Relaxed point defects in BaIn2P2 (P63/mmc)

Each is one defect in a periodic cell, named by the atoms that it adds and removes. Nearby atoms may have rearranged, and its site needn't be the most stable one. Unless it was free, the lattice is the bulk crystal's, which may come from another functional.

One Ba vacancy (Ba31In64P64, charge -2), relaxed in r2SCAN+rVV10:
159
Lattice="16.7075 0 0 8.3537 14.4691 0 0 0 18.3489" pbc="T T T"
Ba 4.037 0.001 0.001
Ba 8.354 0 0
Ba 14.692 3.495 -0.002
Ba 18.724 3.497 -0.001
Ba 4.177 7.235 0
Ba 12.531 7.235 0
Ba 16.707 7.21 0.004
Ba 14.597 10.865 0.004
Ba 18.816 10.865 0.005
Ba 6.336 10.973 0.001
Ba 10.371 10.974 0.002
Ba 21.025 14.467 0
P 2.06 1.188 2.146
P 6.241 1.194 2.105
P 10.46 1.193 2.105
P 14.641 1.188 2.145
P 4.155 4.805 2.105
P 8.35 4.819 2.108
P 12.545 4.804 2.106
P 16.703 4.805 2.13
P 14.615 8.437 2.122
P 18.792 8.436 2.122
P 6.265 8.458 2.105
P 10.435 8.458 2.107
P 8.35 12.085 2.146
P 12.514 12.062 2.132
P 16.704 12.054 2.122
P 20.893 12.061 2.131
In 4.13 2.382 3.197
In 8.352 2.391 3.173
In 12.573 2.383 3.196
In 16.705 2.37 3.201
In 6.248 6.034 3.174
In 10.455 6.033 3.174
In 14.619 6.015 3.193
In 18.791 6.014 3.193
In 16.704 9.643 3.199
In 20.89 9.649 3.194
In 8.351 9.695 3.196
In 12.519 9.651 3.194
In 10.406 13.281 3.202
In 14.606 13.265 3.194
In 18.804 13.264 3.194
In 23.002 13.281 3.203
In 4.173 2.409 5.968
In 8.35 2.402 5.956
In 12.527 2.409 5.968
In 16.703 2.411 5.971
In 6.255 6.031 5.956
In 10.445 6.032 5.956
In 14.619 6.027 5.97
In 18.788 6.027 5.97
In 8.35 9.645 5.968
In 12.528 9.649 5.971
In 16.703 9.645 5.974
In 20.879 9.649 5.971
In 10.439 13.262 5.971
In 14.613 13.259 5.97
In 18.794 13.258 5.971
In 22.968 13.261 5.972
P 8.35 4.82 7.036
P 2.086 1.204 7.071
P 6.264 1.201 7.058
P 10.435 1.201 7.057
P 14.613 1.204 7.072
P 4.172 4.824 7.057
P 12.526 4.824 7.057
P 16.703 4.824 7.067
P 6.257 8.436 7.057
P 10.441 8.436 7.058
P 14.615 8.438 7.059
P 18.79 8.438 7.059
P 8.349 12.052 7.071
P 12.53 12.053 7.067
P 16.703 12.054 7.059
P 20.876 12.052 7.067
Ba 0 0 9.175
Ba 4.17 0 9.175
Ba 8.354 0 9.175
Ba 12.537 0 9.174
Ba 2.085 3.612 9.174
Ba 6.265 3.618 9.165
Ba 10.443 3.617 9.165
Ba 14.622 3.612 9.174
Ba 4.177 7.235 9.175
Ba 8.354 7.234 9.166
Ba 12.531 7.235 9.175
Ba 16.707 7.235 9.183
Ba 6.269 10.858 9.175
Ba 10.439 10.858 9.175
Ba 14.619 10.852 9.184
Ba 18.795 10.851 9.184
P 4.185 2.417 11.282
P 8.359 2.415 11.29
P 12.532 2.416 11.282
P 16.712 2.417 11.278
P 6.271 6.031 11.29
P 10.446 6.031 11.29
P 14.62 6.033 11.291
P 18.804 6.033 11.292
P 8.359 9.645 11.283
P 12.535 9.646 11.292
P 16.712 9.649 11.313
P 20.889 9.646 11.292
P 10.449 13.265 11.277
P 14.626 13.268 11.292
P 18.798 13.268 11.291
P 22.976 13.265 11.278
In 2.093 1.208 12.377
In 6.267 1.211 12.378
In 10.448 1.21 12.378
In 14.623 1.207 12.378
In 4.182 4.821 12.378
In 8.358 4.824 12.375
In 12.533 4.82 12.378
In 16.712 4.824 12.381
In 6.274 8.443 12.379
In 10.442 8.442 12.379
In 14.616 8.438 12.393
In 18.806 8.438 12.393
In 8.358 12.059 12.378
In 12.534 12.06 12.382
In 16.711 12.067 12.393
In 20.888 12.06 12.381
In 2.059 1.189 15.146
In 14.655 1.188 15.147
In 8.356 12.1 15.148
In 6.257 1.205 15.155
In 10.455 1.204 15.155
In 4.171 4.82 15.155
In 8.357 4.826 15.15
In 12.542 4.818 15.155
In 16.71 4.774 15.153
In 14.607 8.436 15.175
In 18.813 8.436 15.175
In 6.271 8.455 15.156
In 10.443 8.455 15.156
In 12.489 12.086 15.153
In 16.709 12.078 15.176
In 20.931 12.087 15.153
P 4.168 2.408 16.219
P 8.358 2.415 16.226
P 12.547 2.407 16.218
P 16.711 2.384 16.203
P 6.269 6.033 16.227
P 10.447 6.033 16.227
P 14.626 6.011 16.242
P 18.796 6.011 16.243
P 8.358 9.665 16.219
P 12.516 9.665 16.243
P 16.711 9.65 16.242
P 20.906 9.665 16.244
P 10.42 13.281 16.205
P 14.601 13.276 16.244
P 18.82 13.275 16.244
P 23.001 13.281 16.203
Ba 6.246 3.605 18.344
Ba 10.463 3.605 18.345
Ba 8.354 7.258 18.345
